Relaxed point defects in ZnSe2Li2 (Pmm2)

Each is one defect in a periodic cell, named by the atoms that it adds and removes. Nearby atoms may have rearranged, and its site needn't be the most stable one. Unless it was free, the lattice is the bulk crystal's, which may come from another functional.

Li in place of one Se atom (Li97Se95Zn48, charge +2, atomic moments summing to 0.3 μB), relaxed in r2SCAN+rVV10:
240
Lattice="8.2092 -8.2205 0 -8.2092 -8.2205 0 0 0 -34.5841" pbc="T T T"
Se 4.112 -10.257 -34.573
Se -0.019 -10.243 -34.555
Se -4.114 -6.161 -34.569
Se -0.007 -6.168 -34.555
Se 4.097 -6.152 -34.572
Se 0.02 -14.381 -34.547
Se -4.109 -10.199 -34.533
Se 0.014 -2.009 -34.544
Zn -3.36 -8.123 -33.467
Zn 0.016 -12.302 -33.158
Zn 4.065 -8.217 -33.153
Zn -0.079 -4.149 -33.159
Zn -4.003 -12.401 -33.139
Zn 4.114 -12.279 -33.147
Li -6.176 -10.004 -33.128
Zn 0.127 -8.218 -33.132
Zn 8.012 -8.119 -33.084
Se 2.063 -12.422 -31.755
Se 2.064 -3.922 -31.775
Se -2.023 -12.33 -31.737
Se 2.081 -8.173 -31.692
Se 6.049 -8.217 -31.679
Se -2.064 -4.09 -31.739
Se -1.926 -8.22 -31.63
Li 2.063 -10.311 -30.408
Li -6.167 -6.29 -30.39
Li -2.011 -6.098 -30.35
Li 2.059 -6.058 -30.379
Li -1.977 -10.337 -30.334
Li 6.086 -10.293 -30.334
Li 6.118 -6.14 -30.347
Li 0.056 -12.361 -30.051
Li -4.061 -12.302 -30.079
Li 4.061 -12.336 -30.073
Li -6.172 -10.244 -30.11
Li -0.04 -4.061 -30.064
Li 7.955 -8.251 -30.004
Li 0.134 -8.205 -29.96
Li 4.046 -8.206 -29.965
Li -3.672 -8.238 -29.747
Se 0.007 -14.419 -28.767
Se -4.141 -6.147 -28.758
Se -4.117 -10.311 -28.701
Se 0.011 -10.303 -28.736
Se 4.082 -10.299 -28.73
Se 0.004 -6.113 -28.743
Se 4.081 -6.116 -28.739
Se -0.017 -2.048 -28.711
Zn 2.023 -14.388 -27.268
Zn -2.016 -10.287 -27.258
Zn 2.047 -10.296 -27.268
Zn 6.114 -10.278 -27.262
Zn 2.043 -6.151 -27.271
Zn 6.137 -6.167 -27.296
Zn -2.053 -6.147 -27.288
Zn 2.02 -2.057 -27.206
Se -2.059 -12.344 -25.964
Se 2.03 -12.343 -25.955
Se -2.067 -8.213 -25.985
Se 2.032 -8.222 -25.979
Se 6.134 -8.216 -25.972
Se -2.079 -4.113 -25.959
Se -6.177 -8.211 -25.946
Se 2.03 -4.118 -25.934
Zn -0.017 -12.342 -24.565
Zn 4.076 -12.337 -24.568
Zn -4.114 -8.224 -24.576
Zn -0.018 -8.222 -24.586
Zn 4.077 -8.222 -24.585
Zn 8.176 -8.221 -24.568
Zn -0.032 -4.112 -24.563
Zn 4.094 -4.121 -24.569
Se -4.121 -10.281 -23.252
Se -0.023 -10.278 -23.255
Se 4.081 -10.277 -23.253
Se -0.024 -14.393 -23.238
Se -4.124 -6.172 -23.245
Se -0.025 -6.173 -23.247
Se 4.083 -6.174 -23.244
Se -0.028 -2.056 -23.246
Zn 2.031 -14.395 -21.864
Zn -2.073 -10.28 -21.867
Zn 2.027 -10.28 -21.873
Zn 6.128 -10.278 -21.865
Zn -2.076 -6.172 -21.86
Zn 2.027 -6.17 -21.865
Zn 6.131 -6.171 -21.86
Zn 2.029 -2.06 -21.875
Se -2.075 -12.335 -20.539
Se 2.03 -12.336 -20.543
Se -6.179 -8.23 -20.538
Se -2.074 -8.228 -20.534
Se 2.03 -8.228 -20.538
Se 6.133 -8.227 -20.534
Se -2.076 -4.114 -20.539
Se 2.031 -4.113 -20.542
Zn -0.022 -12.336 -19.169
Zn 4.079 -12.334 -19.166
Zn -4.128 -8.226 -19.162
Zn -0.022 -8.225 -19.162
Zn 4.08 -8.225 -19.161
Zn 8.186 -8.226 -19.163
Zn -0.023 -4.114 -19.169
Zn 4.08 -4.114 -19.166
Se -0.019 -14.389 -17.832
Se -4.124 -10.282 -17.83
Se -0.018 -10.282 -17.831
Se 4.085 -10.281 -17.831
Se -4.124 -6.168 -17.832
Se -0.019 -6.167 -17.832
Se 4.085 -6.168 -17.832
Se -0.019 -2.061 -17.831
Zn 2.032 -14.388 -16.485
Zn -2.072 -10.278 -16.484
Zn 2.032 -10.278 -16.483
Zn 6.136 -10.278 -16.484
Zn -2.073 -6.167 -16.485
Zn 2.032 -6.167 -16.484
Zn 6.136 -6.167 -16.485
Zn 2.032 -2.057 -16.483
Se -2.055 -12.332 -15.068
Se 2.049 -12.332 -15.067
Se -6.16 -8.221 -15.068
Se -2.055 -8.221 -15.069
Se 2.049 -8.221 -15.068
Se 6.154 -8.221 -15.068
Se -2.056 -4.112 -15.068
Se 2.049 -4.111 -15.067
Li -4.105 -8.218 -13.651
Li -0.001 -16.438 -13.65
Li -4.105 -12.328 -13.649
Li 0 -12.328 -13.649
Li 4.104 -12.328 -13.649
Li 0 -8.218 -13.649
Li 4.104 -8.218 -13.65
Li -0.001 -4.108 -13.649
Li -2.05 -14.385 -13.512
Li -6.155 -10.274 -13.512
Li -2.05 -10.274 -13.513
Li 2.055 -10.274 -13.512
Li -6.155 -6.165 -13.512
Li -2.05 -6.165 -13.512
Li 2.055 -6.164 -13.512
Li -2.05 -2.054 -13.512
Se 0.004 -14.38 -12.057
Se -4.1 -10.269 -12.058
Se 0.004 -10.269 -12.057
Se 4.108 -10.269 -12.057
Se -4.101 -6.16 -12.058
Se 0.004 -6.159 -12.057
Se 4.108 -6.16 -12.057
Se 0.004 -2.049 -12.058
Li 0.007 -16.433 -10.582
Li -2.046 -14.376 -10.556
Li 2.058 -14.374 -10.557
Li -4.097 -12.323 -10.583
Li 0.008 -12.322 -10.582
Li -6.151 -10.265 -10.558
Li -2.046 -10.265 -10.557
Li 2.059 -10.264 -10.555
Li 6.163 -10.265 -10.557
Li -4.096 -8.212 -10.583
Li 0.009 -8.212 -10.581
Li 4.112 -8.212 -10.581
Li -2.046 -6.155 -10.557
Li 2.058 -6.156 -10.556
Li -4.097 -4.102 -10.582
Li 0.007 -4.102 -10.583
Se -2.043 -12.318 -9.037
Se 2.061 -12.317 -9.035
Se -6.148 -8.207 -9.037
Se -2.042 -8.208 -9.035
Se 2.062 -8.208 -9.033
Se 6.164 -8.207 -9.035
Se -2.044 -4.097 -9.037
Se 2.061 -4.099 -9.037
Li 0.009 -16.422 -7.564
Li -2.043 -14.37 -7.558
Li 2.061 -14.369 -7.56
Li -4.095 -12.317 -7.564
Li 0.009 -12.312 -7.56
Li 4.115 -12.312 -7.561
Li -6.147 -10.261 -7.566
Li -2.039 -10.262 -7.56
Li 2.063 -10.261 -7.553
Li 6.164 -10.262 -7.559
Li -4.094 -8.202 -7.566
Li 0.011 -8.205 -7.558
Li 4.114 -8.204 -7.556
Li 2.064 -6.15 -7.556
Li -2.04 -6.149 -7.559
Li 0.009 -4.095 -7.564
Se 0.007 -14.363 -6.018
Se -4.092 -10.26 -6.022
Se 0.012 -10.259 -6.01
Se 4.114 -10.258 -6.01
Se -4.093 -6.142 -6.018
Se 0.012 -6.146 -6.014
Se 4.116 -6.146 -6.012
Se 0.007 -2.039 -6.023
Li -0.005 -16.421 -4.575
Li -4.089 -12.31 -4.561
Li 4.116 -12.311 -4.554
Li -6.149 -10.258 -4.562
Li -4.095 -8.2 -4.584
Li 0.014 -8.201 -4.558
Li 4.113 -8.201 -4.554
Li 0.012 -4.087 -4.562
Li -2.042 -14.364 -4.528
Li 2.06 -14.354 -4.547
Li 0.013 -12.312 -4.55
Li -2.042 -10.257 -4.538
Li 2.064 -10.258 -4.521
Li 6.169 -10.252 -4.534
Li -2.04 -6.14 -4.538
Li 2.065 -6.149 -4.531
Se -2.042 -12.308 -2.979
Se 2.065 -12.319 -2.975
Se -6.166 -8.194 -3.028
Se -2.051 -8.198 -2.994
Se 2.058 -8.2 -2.988
Se 6.168 -8.197 -2.989
Se -2.029 -4.083 -2.988
Se 2.067 -4.085 -2.987
Li -4.132 -8.158 -1.671
Li 0.008 -16.386 -1.597
Li 0.01 -12.3 -1.576
Li 4.13 -12.282 -1.598
Li -6.163 -10.233 -1.555
Li 0.007 -8.208 -1.593
Li 4.112 -8.209 -1.596
Li 0.018 -4.122 -1.59
Li 4.118 -4.137 -1.6
Li 2.043 -14.382 -1.464
Li -2.039 -10.252 -1.485
Li 6.162 -10.242 -1.46
Li -2.046 -6.133 -1.468
Li -2.04 -14.372 -1.428
Li 2.05 -10.253 -1.432
Li 2.049 -6.154 -1.443

Li in place of one Se atom (Li97Se95Zn48, charge -2, atomic moments summing to 0.5 μB), loosely relaxed in r2SCAN+rVV10:
240
Lattice="8.2092 -8.2205 0 -8.2092 -8.2205 0 0 0 -34.5841" pbc="T T T"
Zn 0.003 -12.365 -33.142
Zn -4.098 -8.253 -33.127
Zn 0.004 -8.255 -33.131
Zn 4.106 -8.253 -33.128
Zn -4.106 -4.143 -33.145
Zn 0.001 -4.143 -33.146
Zn 4.111 -4.144 -33.144
Zn 0.005 -0.035 -33.122
Se -2.046 -12.375 -31.767
Se 2.055 -12.372 -31.766
Se -2.043 -8.263 -31.753
Se 2.053 -8.262 -31.753
Se 6.156 -8.251 -31.75
Se -2.049 -4.143 -31.773
Se 2.055 -4.145 -31.772
Se -6.146 -8.252 -31.749
Li -2.03 -10.326 -30.36
Li 2.044 -10.323 -30.357
Li -2.048 -6.197 -30.384
Li 2.058 -6.198 -30.38
Li -2.062 -2.093 -30.376
Li 2.076 -2.095 -30.378
Li -6.156 -6.2 -30.349
Li 6.171 -6.201 -30.347
Li 0.006 -12.378 -30.053
Li 4.114 -4.155 -30.086
Li -4.098 -4.147 -30.083
Li 0.004 -4.141 -30.083
Li 0.008 -0.022 -30.05
Li -4.08 -8.269 -30.02
Li 0.005 -8.265 -30.028
Li 4.095 -8.265 -30.025
Se -4.053 -10.348 -28.763
Se 0.007 -10.33 -28.753
Se 4.072 -10.339 -28.759
Se -4.082 -6.185 -28.773
Se 0.005 -6.186 -28.771
Se 4.095 -6.189 -28.767
Se 0.005 -2.09 -28.789
Se 0.008 -14.418 -28.743
Zn -2.067 -2.078 -27.357
Zn 2.08 -2.097 -27.371
Zn -2.075 -14.331 -27.265
Zn 2.092 -14.319 -27.266
Zn -2.048 -6.203 -27.313
Zn 2.053 -6.202 -27.312
Zn -2.003 -10.436 -27.218
Zn 2.02 -10.427 -27.219
Se -6.078 -8.265 -26.092
Se 6.118 -8.255 -26.056
Se -2.013 -8.266 -26.017
Se 2.029 -8.263 -26.011
Se -2.039 -4.115 -26.02
Se 2.048 -4.117 -26.014
Se -1.928 -12.415 -25.833
Se 1.935 -12.403 -25.842
Zn 0.049 -16.243 -24.793
Zn -4.064 -12.339 -24.684
Zn 4.069 -12.336 -24.704
Zn -4.068 -8.221 -24.659
Zn 0.001 -4.076 -24.654
Zn 0.005 -8.276 -24.563
Zn 4.082 -8.216 -24.641
Zn -0.034 -13.949 -23.667
Se -4.094 -10.264 -23.285
Se -0.005 -10.329 -23.32
Se 4.09 -10.271 -23.287
Se -3.95 -6.157 -23.324
Se 3.942 -6.156 -23.302
Se -0.008 -6.126 -23.305
Se 0.001 -1.954 -23.324
Zn 2.004 -14.152 -22.378
Zn -2.019 -14.082 -22.334
Li -0.032 -15.911 -22.159
Zn -1.982 -10.203 -21.963
Zn 1.972 -10.218 -21.968
Zn -6.136 -10.217 -21.944
Zn 6.129 -10.211 -21.944
Zn -2.004 -6.102 -21.919
Zn 1.985 -6.112 -21.918
Se 2.073 -12.276 -20.593
Se -2.102 -12.239 -20.553
Se -6.183 -8.118 -20.621
Se 6.163 -8.118 -20.608
Se -2.05 -4.038 -20.554
Se 2.036 -4.044 -20.553
Se -2.062 -8.153 -20.544
Se 2.049 -8.165 -20.548
Zn -0.002 -12.284 -19.314
Zn 4.075 -12.255 -19.255
Zn -0.006 -16.403 -19.212
Zn -4.108 -12.242 -19.227
Zn -0.004 -8.18 -19.216
Zn -4.137 -8.141 -19.249
Zn 4.113 -8.146 -19.24
Zn -0.008 -4.048 -19.22
Se -0.004 -14.321 -17.86
Se -4.129 -10.187 -17.835
Se -0.002 -10.245 -17.848
Se 4.108 -10.205 -17.844
Se -4.121 -6.092 -17.848
Se -0.005 -6.106 -17.832
Se 4.106 -6.093 -17.844
Se -0.009 -2.003 -17.824
Zn -2.045 -14.326 -16.533
Zn 2.035 -14.324 -16.531
Zn -6.165 -10.206 -16.508
Zn -2.06 -10.221 -16.537
Zn 2.05 -10.222 -16.533
Zn 6.144 -10.211 -16.512
Zn -2.07 -6.108 -16.527
Zn 2.056 -6.112 -16.521
Se -2.058 -12.276 -15.06
Se 2.049 -12.276 -15.058
Se -2.056 -8.165 -15.061
Se 2.049 -8.167 -15.057
Se 6.156 -8.157 -15.052
Se -2.057 -4.054 -15.056
Se 2.049 -4.053 -15.055
Se -6.165 -8.153 -15.048
Li -0.005 -16.384 -13.653
Li -4.108 -12.28 -13.661
Li -0.004 -12.279 -13.664
Li 4.101 -12.28 -13.661
Li -4.108 -8.166 -13.662
Li -0.004 -8.168 -13.663
Li 4.101 -8.167 -13.661
Li -0.004 -4.059 -13.66
Li -2.056 -14.328 -13.531
Li 2.048 -14.327 -13.529
Li -6.16 -10.218 -13.532
Li -2.056 -10.222 -13.539
Li 2.049 -10.223 -13.536
Li 6.154 -10.22 -13.533
Li -2.055 -6.112 -13.534
Li 2.049 -6.112 -13.532
Se -4.107 -10.231 -12.053
Se -0.003 -10.232 -12.053
Se 4.102 -10.232 -12.053
Se -0.003 -6.122 -12.051
Se -0.003 -2.011 -12.051
Se -0.003 -14.339 -12.047
Se -4.106 -6.121 -12.05
Se 4.101 -6.121 -12.05
Li -0.002 -16.402 -10.574
Li -2.055 -14.353 -10.55
Li 2.05 -14.353 -10.551
Li -4.106 -12.292 -10.576
Li -0.002 -12.29 -10.574
Li 4.103 -12.292 -10.576
Li -6.159 -10.243 -10.552
Li -2.055 -10.243 -10.554
Li 2.05 -10.243 -10.554
Li 6.154 -10.243 -10.552
Li -4.106 -8.182 -10.575
Li -0.002 -8.183 -10.577
Li 4.103 -8.182 -10.575
Li -2.054 -6.133 -10.552
Li 2.049 -6.133 -10.552
Li -0.002 -4.071 -10.575
Se -2.054 -12.304 -9.036
Se 2.052 -12.304 -9.036
Se -6.158 -8.195 -9.036
Se -2.053 -8.195 -9.036
Se 2.051 -8.195 -9.036
Se 6.155 -8.195 -9.036
Se -2.053 -4.084 -9.036
Se 2.051 -4.084 -9.036
Li -0.001 -16.427 -7.534
Li -2.052 -14.366 -7.533
Li 2.052 -14.366 -7.533
Li -4.105 -12.317 -7.534
Li -0.001 -12.317 -7.534
Li 4.104 -12.317 -7.535
Li -6.157 -10.256 -7.532
Li -2.052 -10.256 -7.532
Li 2.052 -10.256 -7.533
Li 6.157 -10.256 -7.532
Li -4.105 -8.207 -7.534
Li -0.001 -8.207 -7.535
Li 4.104 -8.207 -7.534
Li -2.052 -6.146 -7.533
Li 2.052 -6.146 -7.533
Li -0.001 -4.096 -7.534
Se 0.001 -14.379 -6.023
Se -4.104 -10.269 -6.023
Se 0.001 -10.269 -6.022
Se 4.105 -10.269 -6.022
Se -4.104 -6.158 -6.023
Se 0.001 -6.158 -6.023
Se 4.105 -6.159 -6.023
Se 0.001 -2.048 -6.023
Li -4.103 -12.331 -4.516
Li 0.002 -12.331 -4.515
Li -2.051 -10.283 -4.492
Li 2.054 -10.283 -4.492
Li -8.207 -8.22 -4.517
Li -4.102 -8.22 -4.517
Li 0.002 -8.22 -4.517
Li 4.106 -8.22 -4.517
Li -6.155 -6.172 -4.492
Li -2.051 -6.172 -4.492
Li 2.053 -6.172 -4.492
Li 6.158 -6.172 -4.492
Li -4.103 -4.11 -4.516
Li 0.002 -4.11 -4.516
Li -2.051 -2.061 -4.492
Li 2.054 -2.061 -4.492
Se -2.05 -12.344 -3.008
Se 2.055 -12.344 -3.008
Se -6.154 -8.233 -3.01
Se -2.05 -8.233 -3.01
Se 2.055 -8.233 -3.01
Se 6.159 -8.233 -3.01
Se -2.05 -4.122 -3.008
Se 2.054 -4.122 -3.009
Li 0.003 -12.358 -1.539
Li -4.101 -8.246 -1.54
Li 0.003 -8.247 -1.541
Li 4.107 -8.246 -1.541
Li -4.101 -4.135 -1.54
Li 0.003 -4.135 -1.54
Li 4.107 -4.135 -1.54
Li 0.003 -0.025 -1.541
Li -2.049 -10.297 -1.408
Li 2.055 -10.297 -1.409
Li -6.153 -6.189 -1.407
Li -2.049 -6.188 -1.409
Li 2.055 -6.188 -1.41
Li 6.16 -6.189 -1.407
Li -2.049 -2.075 -1.407
Li 2.056 -2.075 -1.408
Se 0.004 -14.421 -0.007
Se -4.101 -10.302 -0.008
Se 0.004 -10.304 -0.009
Se 4.107 -10.302 -0.009
Se -4.1 -6.197 -0.008
Se 0.003 -6.197 -0.009
Se 4.106 -6.197 -0.009
Se 0.004 -2.08 -0.007

Zn in place of one Se atom (Li96Se95Zn49, charge +2), relaxed in r2SCAN+rVV10:
240
Lattice="8.2092 -8.2205 0 -8.2092 -8.2205 0 0 0 -34.5841" pbc="T T T"
Se -0.02 -10.269 -34.557
Se 4.123 -10.269 -34.557
Se 0.002 -6.179 -34.56
Se 4.102 -6.179 -34.56
Se 0.022 -14.395 -34.543
Se -4.168 -10.251 -34.519
Se -4.128 -6.174 -34.543
Se 0.061 -2.03 -34.52
Zn -4.015 -12.409 -33.152
Zn 0.007 -12.307 -33.153
Zn 4.098 -12.306 -33.152
Zn 0.05 -8.232 -33.151
Zn 4.055 -8.232 -33.151
Zn -3.869 -8.143 -33.173
Zn 7.982 -8.142 -33.169
Zn -0.091 -4.187 -33.153
Zn -6.158 -9.506 -32.823
Se 2.052 -12.423 -31.751
Se 2.051 -3.864 -31.809
Se -2.034 -12.325 -31.74
Se -1.993 -8.227 -31.689
Se 2.052 -8.162 -31.713
Se 6.099 -8.227 -31.691
Se -2.072 -4.104 -31.739
Li 2.052 -10.3 -30.424
Li -6.157 -6.305 -30.423
Li -2.018 -6.134 -30.366
Li 6.122 -6.134 -30.367
Li 2.052 -6.045 -30.396
Li -1.984 -10.311 -30.345
Li 6.089 -10.31 -30.345
Li 0.05 -12.353 -30.062
Li 4.055 -12.352 -30.062
Li -4.064 -12.283 -30.086
Li -6.157 -10.2 -30.136
Li -0.041 -4.062 -30.085
Li 0.082 -8.204 -29.992
Li 4.024 -8.204 -29.994
Li -3.797 -8.26 -29.936
Li 7.904 -8.26 -29.94
Se 0.023 -14.414 -28.79
Se 0.014 -10.295 -28.752
Se 4.091 -10.293 -28.752
Se -4.128 -6.193 -28.789
Se 0.014 -6.114 -28.77
Se 4.091 -6.113 -28.77
Se -4.103 -10.286 -28.719
Se -0.002 -2.065 -28.719
Zn -2.013 -10.278 -27.27
Zn 2.052 -10.29 -27.29
Zn 6.118 -10.277 -27.27
Zn -6.158 -6.183 -27.3
Zn -2.041 -6.161 -27.316
Zn 6.146 -6.161 -27.315
Zn 2.052 -6.148 -27.299
Zn 2.052 -2.059 -27.223
Se -2.04 -12.342 -25.99
Se 2.052 -12.348 -25.99
Se -6.158 -8.213 -25.961
Se -2.041 -8.208 -25.997
Se 2.052 -8.215 -26.005
Se 6.148 -8.208 -25.995
Se -2.066 -4.122 -25.99
Se 2.051 -4.12 -25.955
Zn -4.089 -12.335 -24.589
Zn 0.009 -12.341 -24.596
Zn -4.088 -8.217 -24.592
Zn 0.013 -8.215 -24.602
Zn 4.092 -8.215 -24.603
Zn 8.193 -8.218 -24.589
Zn -4.114 -4.119 -24.594
Zn -0.018 -4.115 -24.592
Se -0.003 -14.388 -23.262
Se -4.096 -10.276 -23.271
Se 0.004 -10.277 -23.281
Se 4.102 -10.276 -23.28
Se -4.101 -6.166 -23.262
Se -0.002 -6.167 -23.267
Se 4.106 -6.168 -23.265
Se -0.01 -2.056 -23.272
Zn -2.042 -10.276 -21.891
Zn 2.053 -10.275 -21.895
Zn 6.147 -10.276 -21.891
Zn -6.157 -6.171 -21.886
Zn -2.05 -6.168 -21.878
Zn 2.052 -6.165 -21.887
Zn 6.155 -6.168 -21.879
Zn 2.052 -2.056 -21.899
Se -2.051 -12.329 -20.558
Se 2.053 -12.33 -20.564
Se -6.156 -8.226 -20.56
Se -2.05 -8.226 -20.554
Se 2.054 -8.222 -20.561
Se 6.155 -8.226 -20.555
Se -2.054 -4.108 -20.558
Se 2.053 -4.108 -20.563
Zn 0.003 -12.332 -19.184
Zn -4.105 -8.224 -19.184
Zn 0.004 -8.222 -19.182
Zn 4.102 -8.222 -19.182
Zn -4.107 -4.111 -19.183
Zn 0.001 -4.109 -19.185
Zn 4.104 -4.109 -19.184
Zn 0.001 -0.003 -19.184
Se 0.002 -14.388 -17.845
Se -4.103 -10.276 -17.842
Se 0.002 -10.276 -17.843
Se 4.105 -10.276 -17.844
Se -4.104 -6.168 -17.846
Se 0.002 -6.166 -17.845
Se 4.105 -6.166 -17.845
Se 0.001 -2.056 -17.842
Zn -2.05 -10.277 -16.492
Zn 2.054 -10.277 -16.49
Zn -6.155 -6.167 -16.492
Zn -2.051 -6.167 -16.494
Zn 2.054 -6.166 -16.492
Zn 6.158 -6.167 -16.494
Zn -2.052 -2.057 -16.492
Zn 2.054 -2.056 -16.491
Se -2.052 -12.333 -15.075
Se 2.052 -12.333 -15.074
Se -6.157 -8.221 -15.074
Se -2.052 -8.221 -15.075
Se 2.053 -8.221 -15.075
Se 6.157 -8.221 -15.075
Se -2.052 -4.112 -15.074
Se 2.053 -4.111 -15.073
Li 0 -12.332 -13.652
Li -4.104 -8.221 -13.653
Li 0 -8.221 -13.652
Li 4.105 -8.221 -13.653
Li -4.104 -4.111 -13.652
Li 0 -4.111 -13.652
Li 4.105 -4.111 -13.652
Li 0 0 -13.653
Li -2.052 -10.277 -13.515
Li 2.052 -10.276 -13.514
Li -6.157 -6.166 -13.514
Li -2.052 -6.166 -13.515
Li 2.052 -6.166 -13.514
Li 6.157 -6.166 -13.515
Li -2.053 -2.056 -13.515
Li 2.052 -2.056 -13.515
Se 0 -14.387 -12.062
Se -4.105 -10.276 -12.062
Se 0 -10.276 -12.062
Se 4.104 -10.276 -12.062
Se -4.105 -6.166 -12.062
Se 0 -6.166 -12.062
Se 4.104 -6.167 -12.062
Se 0 -2.056 -12.062
Li 0 -12.331 -10.581
Li -2.052 -10.276 -10.556
Li 2.052 -10.276 -10.554
Li -4.104 -8.221 -10.582
Li 0 -8.221 -10.58
Li 4.104 -8.221 -10.58
Li -6.157 -6.165 -10.555
Li -2.052 -6.166 -10.556
Li 2.052 -6.167 -10.555
Li 6.157 -6.166 -10.556
Li -4.105 -4.111 -10.581
Li -0.001 -4.111 -10.583
Li 4.105 -4.111 -10.583
Li -2.053 -2.056 -10.556
Li 2.052 -2.056 -10.556
Li -0.001 0 -10.582
Se -2.052 -12.332 -9.035
Se 2.052 -12.33 -9.032
Se -6.157 -8.22 -9.034
Se -2.052 -8.221 -9.034
Se 2.052 -8.222 -9.031
Se 6.156 -8.221 -9.034
Se -2.053 -4.111 -9.035
Se 2.052 -4.112 -9.035
Li 2.052 -14.384 -7.551
Li -0.001 -12.33 -7.554
Li -2.051 -10.277 -7.554
Li -4.104 -8.219 -7.558
Li -0.001 -8.223 -7.552
Li 4.105 -8.222 -7.553
Li 8.208 -8.219 -7.558
Li -2.053 -6.166 -7.553
Li 2.052 -6.166 -7.551
Li 6.156 -6.165 -7.553
Li -4.104 -4.109 -7.554
Li -0.001 -4.114 -7.559
Li 4.105 -4.113 -7.559
Li -2.055 -2.056 -7.554
Li 2.052 -2.056 -7.559
Li 2.052 -10.277 -7.547
Se -0.004 -14.382 -6.004
Se -4.103 -10.278 -6.011
Se -0.002 -10.278 -6
Se 4.106 -10.278 -6.001
Se -4.102 -6.162 -6.004
Se -0.003 -6.167 -6.004
Se 4.107 -6.167 -6.004
Se -0.003 -2.058 -6.011
Li -4.102 -12.331 -4.556
Li -4.102 -8.221 -4.563
Li 8.205 -8.222 -4.563
Li -0.004 -4.11 -4.556
Li 2.052 -2.058 -4.551
Li 2.052 -14.378 -4.532
Li -0.002 -12.33 -4.541
Li -2.055 -10.276 -4.524
Li 2.052 -10.279 -4.517
Li -0.001 -8.223 -4.548
Li 4.105 -8.223 -4.548
Li -2.052 -6.164 -4.518
Li 2.052 -6.176 -4.529
Li 6.155 -6.164 -4.518
Li -4.104 -4.11 -4.541
Li -2.051 -2.056 -4.524
Se -2.063 -12.326 -2.957
Se 2.052 -12.336 -2.968
Se -6.158 -8.219 -3
Se -2.062 -8.221 -2.975
Se 2.052 -8.224 -2.98
Se 6.165 -8.221 -2.975
Se -2.043 -4.106 -2.958
Se 2.051 -4.115 -2.988
Li 0.012 -16.404 -1.605
Li -0.002 -12.306 -1.578
Li 4.105 -12.307 -1.579
Li -4.119 -8.183 -1.605
Li -0.002 -8.233 -1.591
Li 4.105 -8.234 -1.591
Li 0.016 -4.173 -1.594
Li 4.087 -4.174 -1.594
Li -2.057 -10.261 -1.453
Li 6.159 -10.261 -1.454
Li -6.158 -6.171 -1.453
Li 2.051 -2.053 -1.542
Li 2.052 -10.273 -1.423
Li -2.06 -6.173 -1.424
Li 2.052 -6.184 -1.442
Li 6.163 -6.172 -1.424
